Relaxed structures: amorphous Ta50Nb30Bi20 oxide

A learned potential made each cell by melting and quenching, and DFT then relaxed it at 0 K.

A cell of the glass, with its volume free (Bi6Nb9O69Ta15), relaxed in r2SCAN+rVV10:
99
Lattice="11.3438 0 0 0 11.3438 0 0 0 11.3438" pbc="T T T"
O 6.441 5.738 0.071
O 9.293 10.713 0.26
O 3.135 10.413 0.465
Ta 6.052 7.502 0.641
O 0.112 3.547 0.83
O 1.919 6.832 0.833
O 0.554 0.254 0.942
Ta 8.113 1.051 0.877
O 4.943 0.955 1.043
O 5.76 9.472 0.989
O 8.73 4.701 1.13
O 0.394 9.197 1.111
Ta 6.756 4.21 1.299
O 4.805 3.983 1.444
O 2.672 2.139 1.499
O 7.266 2.455 1.796
Nb 10.336 10.5 1.766
Nb 4.383 10.688 1.758
O 4.67 7.02 1.929
O 9.696 1.096 1.979
O 7.323 11.154 2.138
O 10.877 6.72 2.248
Nb 1.135 7.69 2.208
O 7.206 7.682 2.205
Bi 0.562 2.022 2.262
O 9.196 9.244 2.586
Nb 3.726 3.268 2.798
O 2.781 8.636 2.93
Ta 7.131 9.438 2.948
O 6.808 4.851 3.092
O 3.25 11.245 3.219
O 5.235 9.661 3.45
O 1.914 3.728 3.454
O 1.99 6.368 3.632
O 11.073 11.151 3.584
Ta 3.904 6.949 3.659
O 4.146 5.002 3.782
Bi 9.664 7.195 3.914
O 4.872 2.656 4.035
O 11.33 8.524 4.194
Ta 3.434 9.891 4.626
O 5.6 6.68 4.689
O 7.71 9.218 4.687
Ta 5.99 4.515 4.787
Ta 1.231 4.924 4.895
O 10.899 5.631 4.867
O 3.729 8.107 5.203
Ta 11.271 10.293 5.203
O 7.082 2.999 5.344
O 7.078 0.205 5.391
O 1.768 9.985 5.513
O 0.763 3.272 5.801
O 7.241 5.506 5.935
O 4.396 10.786 5.916
O 0.141 0.592 6.245
O 9.719 9.739 6.179
O 4.796 4.783 6.34
O 2.223 5.592 6.316
Ta 7.823 10.159 6.497
Ta 6.942 1.687 6.657
Ta 6.004 6.829 6.678
O 6.632 8.548 6.763
O 5.079 1.833 7.032
O 8.607 0.667 7.221
Nb 1.006 2.018 7.204
O 2.494 0.792 7.51
O 4.304 6.979 7.635
Ta 4.257 0.205 7.685
O 6.326 11.093 7.742
Ta 3.452 4.938 7.763
O 2.402 3.427 7.871
O 7.387 2.974 8.13
O 6.967 6.386 8.386
O 4.008 9.627 8.393
O 11.13 2.184 8.538
O 8.259 9.556 8.498
O 5.016 4.596 8.885
Bi 9.605 0.637 9.21
O 2.61 6.088 9.197
Bi 8.706 7.386 9.222
Ta 3.462 7.997 9.183
Nb 6.843 4.316 9.287
O 4.603 0.637 9.591
O 11.236 10.431 9.61
Bi 6.464 10.157 9.748
O 8.643 5.009 9.786
O 1.949 8.752 9.998
O 1.953 0.73 10.213
O 11.166 5.288 10.299
O 3.393 3.139 10.408
O 7.396 0.572 10.483
O 4.698 7.799 10.51
O 6.638 3.31 10.803
O 7.515 8.123 10.771
Nb 1.233 10.408 10.816
O 9.296 2.313 10.927
Nb 3.536 1.488 10.967
Bi 1.787 4.954 11.017
Nb 9.867 4.129 11.139

A cell of the glass, with its volume free (Bi6Nb9O69Ta15), relaxed in r2SCAN+rVV10:
99
Lattice="11.3223 0 0 0 11.3223 0 0 0 11.3223" pbc="T T T"
Nb 5.94 2.97 0.107
O 9.025 6.057 0.093
O 6.902 7.697 0.052
O 4.228 7.026 0.287
Ta 0.37 8.45 0.348
O 2.148 9.395 0.261
O 6.298 1.298 0.71
O 10.858 10.379 0.827
O 8.233 3.4 0.974
Ta 8.49 7.694 1.023
O 5.305 9.886 1.034
O 8.867 0.448 1.08
O 11.102 2.104 1.243
Ta 6.822 10.854 1.375
O 1.557 7.377 1.615
O 8.074 9.413 1.737
Nb 9.897 3.582 1.805
O 5.696 3.65 1.944
O 10.461 7.843 1.873
Bi 3.74 8.693 1.943
O 11.108 5.03 2.005
Ta 10.498 0.443 2.184
O 7.907 6.613 2.484
O 0.985 0.067 2.615
Ta 0.54 6.555 2.964
O 6.582 0.017 3.168
O 3.618 10.633 3.232
O 9.848 2.142 3.309
O 8.989 4.438 3.408
O 1.983 2.298 3.584
O 9.933 10.676 3.674
Ta 5.91 3.667 3.775
O 1.879 5.471 3.831
Ta 2.311 0.343 3.944
O 4.607 7.649 3.886
O 0.785 8.281 3.946
O 10.305 6.629 4.237
O 6.522 5.311 4.265
Ta 8.33 6.376 4.291
O 8.576 8.337 4.267
Nb 10.366 8.908 4.333
O 7.232 2.458 4.396
O 4.164 3.649 4.406
Nb 2.206 3.803 4.664
Bi 7.525 0.408 5.012
Ta 9.619 3.378 4.967
O 0.082 3.704 5.055
O 1.371 10.715 5.272
Ta 5.176 7.382 5.584
O 3.058 1.175 5.654
O 7.082 7.167 5.735
O 8.812 4.988 5.819
O 9.367 1.835 6.085
O 10.39 9.249 6.124
O 5.999 0.783 6.518
O 2.389 4.02 6.469
O 4.478 5.887 6.5
O 4.866 8.921 6.567
Nb 2.072 0.275 6.966
O 6.893 3.45 7.007
O 11.286 0.106 7.322
Bi 7.212 5.481 7.45
O 4.438 2.889 7.862
O 1.703 9.712 7.856
Nb 9.839 1.203 7.967
Ta 6.297 1.958 7.953
Ta 3.424 4.856 7.974
O 10.818 7.56 8.034
Ta 11.042 9.396 7.952
O 1.762 1.692 8.16
O 3.525 11.268 8.23
O 7.99 1.047 8.26
O 2.183 6.204 8.254
O 10.531 2.81 8.432
Bi 5.662 9.644 8.463
O 9.482 10.213 8.696
O 8.852 5.155 8.824
Bi 0.171 5.787 8.907
O 6.147 7.608 8.864
O 4.877 5.324 9.119
Nb 3.5 1.939 9.313
O 2.527 3.724 9.303
O 5.321 1.184 9.463
O 3.988 9.099 9.657
O 7.126 3.091 9.828
Ta 2.431 10.114 9.762
O 0.475 9.547 9.87
O 10.257 0.845 9.998
Bi 0.409 2.387 10.361
O 2.492 0.579 10.451
Ta 8.468 4.511 10.544
Nb 5.551 6.643 10.475
O 0.495 6.944 10.617
O 7.507 10.531 10.669
Nb 9.327 10.548 10.743
O 9.656 8.617 10.915
O 4.163 2.872 10.977
O 10.281 3.89 10.972
O 6.572 5.085 11.12

A cell of the glass, with its volume free (Bi6Nb9O69Ta15), relaxed in r2SCAN+rVV10:
99
Lattice="11.3245 0 0 0 11.3245 0 0 0 11.3245" pbc="T T T"
Bi 5.245 9.488 0.14
O 4.969 7.151 0.537
Nb 2.978 7.14 0.583
O 9.673 8.386 0.566
O 8.53 0.136 0.661
O 1.105 8.033 0.786
O 7.296 8.957 0.811
O 0.092 4.353 1.138
O 3.979 2.248 1.185
O 7.457 6.257 1.312
O 2.064 0.161 1.426
Nb 5.779 1.39 1.596
O 3.236 9.106 1.554
Ta 8.82 9.789 1.593
Nb 1.243 9.842 1.762
O 4.96 4.735 1.862
O 10.752 10.122 2.058
O 7.5 2.063 2.195
Nb 5.887 6.406 2.167
O 5.858 10.964 2.169
O 3.194 6.725 2.438
O 2.042 3.32 2.462
O 10.19 2.269 2.615
Ta 3.89 3.519 2.821
Nb 0.164 3.518 2.968
O 5.441 8.234 2.969
O 5.125 2.17 3.291
O 8.102 9.459 3.259
Ta 3.466 8.466 3.471
O 1.667 9.291 3.51
Nb 8.577 1.599 3.705
O 10.561 4.938 3.705
O 6.39 5.907 3.958
O 7.315 0.313 4.197
O 9.923 0.279 4.24
Nb 6.332 9.935 4.182
O 4.287 10.035 4.247
O 3.642 4.402 4.446
O 0.772 2.867 4.72
O 8.394 2.853 5.016
O 3.336 7.388 5.014
O 1.246 5.742 5.199
O 8.945 6.396 5.269
O 6.783 8.363 5.291
Nb 10.743 5.563 5.581
Ta 7.124 6.427 5.629
O 1.124 0.371 5.671
O 3.47 1.611 5.777
Ta 3.145 5.639 5.838
O 5.941 10.673 5.941
Ta 10.683 11.172 5.895
O 10.461 9.287 6.039
Ta 1.798 2.21 6.19
O 4.982 5.787 6.397
Bi 3.869 10.86 6.503
O 10.409 4.1 6.632
O 2.484 3.916 6.82
O 7.29 4.801 6.753
O 9.681 1.037 6.875
O 10.987 6.862 6.981
Bi 8.642 2.962 7.13
O 2.008 8.84 7.228
O 2.512 6.25 7.635
O 6.981 7.107 7.551
Ta 0.114 8.574 7.57
O 4.586 8.874 7.687
Bi 6.754 9.249 7.695
O 1.252 1.708 8.002
O 0.138 10.615 7.96
O 5.035 0.449 8.251
Nb 6.032 5.348 8.291
O 5.631 3.426 8.516
Ta 3.204 7.852 8.507
O 4.58 6.38 8.966
O 10.043 8.608 8.994
O 7.516 1.256 9.136
Bi 2.61 4.369 9.075
O 1.142 7.813 9.267
Ta 0.607 0.479 9.382
O 0.495 4.197 9.368
Ta 5.49 1.747 9.468
O 7.146 5.38 9.714
O 6.459 8.817 9.759
O 10.129 1.025 9.87
O 3.69 2.423 9.904
O 2.435 11.247 9.881
O 3.36 8.392 10.325
O 10.338 6.33 10.587
Ta 11.119 8.328 10.566
Ta 8.509 1.58 10.691
O 9.183 3.387 10.724
Bi 7.889 7.285 10.676
O 0.265 10.165 10.73
O 1.144 1.91 10.811
Ta 10.711 4.532 10.791
O 2.424 5.677 11.002
O 4.884 0.483 11.086
Ta 2.814 1.216 11.249
O 6.602 2.194 11.197

A cell of the glass, with its volume free (Bi6Nb9O69Ta15), relaxed in r2SCAN+rVV10:
99
Lattice="11.3195 0 0 0 11.3195 0 0 0 11.3195" pbc="T T T"
O 6.342 7.992 0.304
O 9.034 3.596 0.388
O 5.729 3.766 0.446
Bi 10.67 5.755 0.351
Ta 1.23 2.748 1.048
O 8.642 8.562 1.129
O 0.978 4.58 1.232
Nb 7.474 4.23 1.275
O 0.126 1.259 1.369
O 7.401 1.829 1.54
O 8.364 5.918 1.506
O 4.673 10.113 1.482
O 11.154 7.338 1.788
Nb 6.988 7.31 1.943
O 5.841 5.794 2.085
O 2.371 2.381 2.51
Nb 9.974 8.378 2.719
O 10.4 10.155 2.747
Bi 9.942 1.041 2.794
O 3.481 7.847 2.888
O 4.952 1.9 3.025
O 7.661 3.933 3.068
Bi 3.936 5.635 3.078
O 10.929 3.189 3.216
O 5.957 8.258 3.152
Ta 4.404 9.392 3.288
O 8.296 7.582 3.442
O 3.069 10.912 3.417
Ta 3.414 1.384 3.814
O 6.104 10.563 4.064
Bi 6.614 2.573 4.327
O 5.232 4.3 4.488
O 10.299 8.046 4.631
O 9.635 5.514 4.74
O 10.74 0.64 4.778
Nb 10.658 3.971 4.827
O 4.156 6.39 5.092
O 2.524 2.509 5.174
O 1.73 8.091 5.223
O 9.083 2.858 5.287
O 4.118 9.279 5.302
Ta 8.653 7.048 5.399
O 4.403 0.828 5.537
O 0.997 4.865 5.476
O 6.974 6.147 5.513
Bi 0.257 9.808 5.582
Ta 6.974 10.403 5.675
O 8 8.87 5.839
O 8.06 0.584 5.963
Nb 3.153 7.644 6.19
O 0.025 2.753 6.332
Ta 5.493 5.156 6.286
Ta 9.883 1.438 6.38
O 1.991 10.924 6.362
O 6.235 3.318 6.503
Nb 2.036 3.638 6.506
Ta 3.783 10.777 6.725
O 3.656 4.493 6.804
O 5.825 10.488 7.118
O 10.398 10.998 7.183
O 8.989 6.712 7.261
O 4.958 6.89 7.334
O 2.146 6.856 7.64
O 3.594 8.981 7.716
O 0.318 8.885 7.803
Bi 6.041 1.825 8.063
O 9.498 2.028 8.165
O 1.919 2.735 8.208
O 6.616 5.121 8.168
O 3.726 0.628 8.307
Ta 8.223 6.071 8.916
O 4.736 3.167 8.993
Ta 4.798 7.762 9.032
Ta 10.84 10.228 8.978
O 9.445 4.635 9.157
O 6.863 7.712 9.157
Ta 1.436 7.771 9.21
O 0.641 0.464 9.289
Ta 2.293 1.342 9.437
O 9.072 9.862 9.493
O 5.249 9.539 9.698
O 7.305 2.61 9.782
Nb 9.662 2.821 9.922
Ta 5.692 4.465 9.993
O 4.693 6.046 9.954
O 0.675 6.35 10.023
O 3.11 7.998 10.041
O 9.115 7.283 10.167
O 0.485 9.182 10.224
O 0.041 2.96 10.541
O 7.337 5.297 10.565
Nb 7.877 8.757 10.648
O 2.887 11.083 10.631
O 5.417 0.996 10.677
O 9.204 1.08 10.722
O 2.535 2.368 11.004
Nb 4.611 10.668 11.035
Ta 7.352 1.134 11.196
O 7.218 10.55 11.259

A cell of the glass, with its volume free (Bi6Nb9O69Ta15), relaxed in r2SCAN+rVV10:
99
Lattice="11.704 0 0 0 11.704 0 0 0 11.704" pbc="T T T"
O 1.197 5.365 0.425
O 8.173 7.529 0.575
O 3.633 11.168 0.812
O 5.618 1.296 1.036
Bi 6.06 3.363 0.991
O 3.982 3.81 1.239
Ta 8.795 9.372 1.155
O 9.716 11.029 1.443
O 9.434 2.511 1.483
O 2.916 8.93 1.558
Nb 2.492 4.743 1.663
O 0.787 10.889 1.973
O 3.162 6.326 2.291
O 10.002 8.414 2.411
Ta 2.545 11.031 2.406
O 7.403 9.686 2.459
O 2.683 1.12 2.897
O 1.663 3.793 3.037
O 6.433 3.433 3.127
Bi 9.947 0.918 3.289
Nb 3.122 7.969 3.36
O 5.127 8.083 3.354
O 1.141 7.781 3.524
Nb 11.028 7.992 3.896
O 2.915 9.871 3.877
Ta 6.56 9.101 3.973
O 0.254 1.387 4.196
Ta 1.886 2.3 4.311
O 8.864 11.053 4.436
O 8.722 2.208 4.546
O 10.283 6.512 4.703
Ta 7.227 3.228 4.773
O 3.366 6.995 4.93
O 5.748 10.495 4.852
O 3.593 3.242 5.07
O 7.868 8.446 5.147
O 10.785 9.31 5.127
O 2.81 0.936 5.458
O 7.761 4.849 5.498
O 6.045 2.398 5.992
O 1.114 3.066 6.012
Ta 9.088 10.101 6.015
Nb 4.11 2.134 6.462
Bi 9.139 6.194 6.474
O 4.222 8.959 6.478
O 1.948 5.734 6.591
Nb 3.191 7.35 6.779
Ta 5.492 10.364 6.848
Bi 1.066 0.361 6.852
O 10.644 4.766 6.854
O 7.418 10.524 6.877
O 10.083 11.403 6.946
O 4.936 0.367 7.172
Ta 0.762 4.514 7.231
O 9.581 8.682 7.447
O 1.722 8.197 7.451
O 2.663 1.489 7.829
O 4.4 6.602 8.017
O 4.336 3.202 8.055
O 1.997 10.66 8.131
O 8.723 1.826 8.292
O 11.61 1.387 8.426
O 5.691 9.542 8.564
Nb 9.994 0.591 8.721
O 1.631 3.548 8.706
Bi 6.672 2.341 8.927
O 0.47 5.567 8.98
Ta 1.347 9.236 9.112
O 11.272 10.377 9.243
Ta 9.884 8.735 9.316
O 8.78 10.654 9.28
O 11.631 7.986 9.362
Nb 3.092 2.41 9.486
O 9.498 6.719 9.603
O 6.308 0.383 9.807
O 3.106 8.241 9.762
O 7.8 8.364 9.763
Nb 7.027 10.112 9.853
Ta 4.412 6.604 9.952
O 6.259 5.974 10.174
O 3.177 0.653 10.263
O 3.243 5.295 10.315
Nb 0.946 4.511 10.407
O 4.872 2.442 10.478
O 9.997 1.122 10.692
O 11.015 3.686 10.745
O 7.612 2.558 10.838
Ta 8.066 6.444 10.779
O 5.074 10.255 10.866
O 2.054 2.976 11.014
O 1.712 9.81 10.968
Ta 4.842 0.526 11.21
O 10.101 9.254 11.321
Ta 9.396 2.872 11.427
O 8.647 4.794 11.452
Ta 3.541 9.242 11.494
O 4.601 7.649 11.594
O 7.466 10.158 11.663
Bi 11.37 11.064 11.659

A cell of the glass, with its volume free (Bi6Nb9O69Ta15), relaxed in r2SCAN+rVV10:
99
Lattice="11.5187 0 0 0 11.5187 0 0 0 11.5187" pbc="T T T"
O 2.167 5.724 0.073
Nb 0.695 6.981 0.151
O 3.279 9.068 0.151
O 3.231 0.179 0.295
Bi 8.566 4.021 0.31
O 1.375 2.597 0.663
Bi 5.116 10.37 0.719
O 6.561 5.046 0.813
Nb 1.935 10.509 0.751
O 7.933 10.928 0.793
O 0.876 8.644 0.891
O 9.937 1.596 1.009
O 7.909 8.314 1.002
O 5.467 8.252 1.456
O 8.836 6.016 1.58
O 11.513 5.957 1.626
Ta 5.011 4.136 1.74
Nb 6.846 6.818 1.672
O 2.996 3.986 1.905
O 6.059 2.62 2.062
Ta 8.585 9.647 2.187
O 4.944 5.929 2.43
O 3.612 10.154 2.429
O 1.221 11.102 2.414
O 9.945 10.959 2.542
Bi 3.73 7.863 2.731
Ta 10.169 6.487 2.916
O 9.823 8.307 2.861
Nb 9.929 1.268 2.981
Nb 1.814 2.909 3.038
O 11.483 2.515 3.097
O 8.253 1.789 3.391
O 7.174 6.803 3.421
O 2.824 1.427 3.45
O 7.411 9.812 3.57
O 5.962 0.404 3.782
O 4.712 3.652 3.805
Ta 2.521 11.029 3.868
Ta 6.304 2.32 4.032
O 0.202 6.675 4.196
O 5.047 8.626 4.233
O 9.329 5.582 4.313
O 2.195 9.071 4.266
O 7.3 3.936 4.378
O 2.092 3.98 4.462
Ta 5.809 10.236 4.727
O 10.284 0.719 4.839
O 2.857 6.567 4.974
Ta 3.881 4.943 5.132
Ta 7.524 5.672 5.126
Ta 1.252 7.756 5.242
O 4.011 10.956 5.179
O 11.33 9.141 5.278
O 1.288 11.358 5.258
O 5.589 5.721 5.372
O 5.664 2.17 5.795
O 7.83 7.592 5.753
Ta 10.944 10.861 5.892
O 6.494 10.076 6.461
O 9.294 10.196 6.675
O 3.67 4.245 6.768
O 8.048 5.111 6.858
O 1.208 7.791 7.135
Ta 8.553 8.523 7.142
Bi 2.864 11.132 7.276
O 2.803 1.702 7.354
O 0.14 11.44 7.548
O 9.909 7.367 7.684
Bi 4.875 2.464 7.753
Bi 0.919 3.155 7.883
O 4.911 0.164 8.005
O 10.155 3.076 7.956
O 4.274 9.026 8.049
O 7.281 2.564 8.122
Nb 8.52 3.851 8.221
O 0.383 5.399 8.294
Ta 5.897 10.081 8.45
O 7.314 8.684 8.512
Ta 0.081 7.149 8.633
O 10.99 9.249 9.206
O 2.015 10.397 9.409
Ta 0.2 10.898 9.42
O 0.641 1.574 9.494
O 7.142 11.231 9.491
O 2.238 3.667 9.556
O 1.649 7.628 9.844
Nb 3.525 8.377 9.78
O 8.321 4.725 9.878
O 4.361 6.905 10.03
O 9.965 0.492 10.056
O 5.193 9.632 10.202
O 10.831 6.815 10.469
Nb 8.226 0.485 10.778
O 10.682 3.579 10.818
O 7.571 2.136 11.027
Nb 11.325 1.958 11.174
Ta 2.575 3.929 11.321
O 4.431 3.713 11.421
O 0.431 11.296 11.39
